Crystal record: La2Ru4SiGe3N2 (Amm2)

La2Ru4SiGe3N2 was built from LaRu2Si2N (I4/mmm; itself a constructed crystal) by replacing 75% of the Si by Ge in an ordered pattern.

Method
The geometry is from r2SCAN (our DFT code, 500 eV cutoff) under symmetry constraints. Values from PBEsol (our DFT code), the machine-learned potential PET-OMat-S and BEEF-vdW (VASP) follow a separate relaxation.

Computing times, on virtual CPUs of a shared AMD EPYC server
Method | k-points | One run
r2SCAN (our DFT code) | 6×6×6 | 2.4 min on 1 CPU
PBEsol (our DFT code) | 6×6×6 | 95 s on 1 CPU
BEEF-vdW (VASP) | 6×6×6 | not given
PET-OMat-S | n/a | under 1 s on 1 CPU
One run is the wall time to compute the 12-atom cell from scratch, at fixed geometry with those k-points, plus any analysis of its bands, orbitals and charges, which differs between methods.

A machine-learned potential finds that this structure, once disturbed, distorts and gains at least 29 meV per atom. BEEF-vdW is a GGA with nonlocal correlation for dispersion forces, fitted with surface chemistry in mind. The density of states is a broadened average over interpolated bands, and can be 20% or more from the value at the Fermi level itself.

Structure
Orthorhombic, Amm2 (No. 38), with a = 5.827 Å, b = 5.818 Å, c = 12.073 Å
N 2a (0, 0, 0.4942), 2b (1/2, 0, 0.0009)
Si 2a (0, 0, 0.3501)
Ge 2b (1/2, 0, 0.8469), 2b (1/2, 0, 0.1544), 2a (0, 0, 0.6497)
Ru 8f (0.244, 0.246, 0.2528)
La 2a (0, 0, 0.9969), 2b (1/2, 0, 0.4957)

Properties
Property | r2SCAN | PBEsol | PET-OMat-S | BEEF-vdW
Formation energy (eV/atom) | −0.669 | −0.595 | −0.571 | −0.540
Volume per atom (Å³) | 17.06 | 16.78 | 17.31 | 17.51
Density of states within 0.4 eV of E_F (states/eV per atom) | 0.44 | 0.52 | n/a | 0.53

It has no band gap in r2SCAN, and the states at the Fermi level are mainly Ru d.

Stability
At 0 K, r2SCAN finds it unstable, with imaginary vibration at the zone centre (down to 177i cm⁻¹).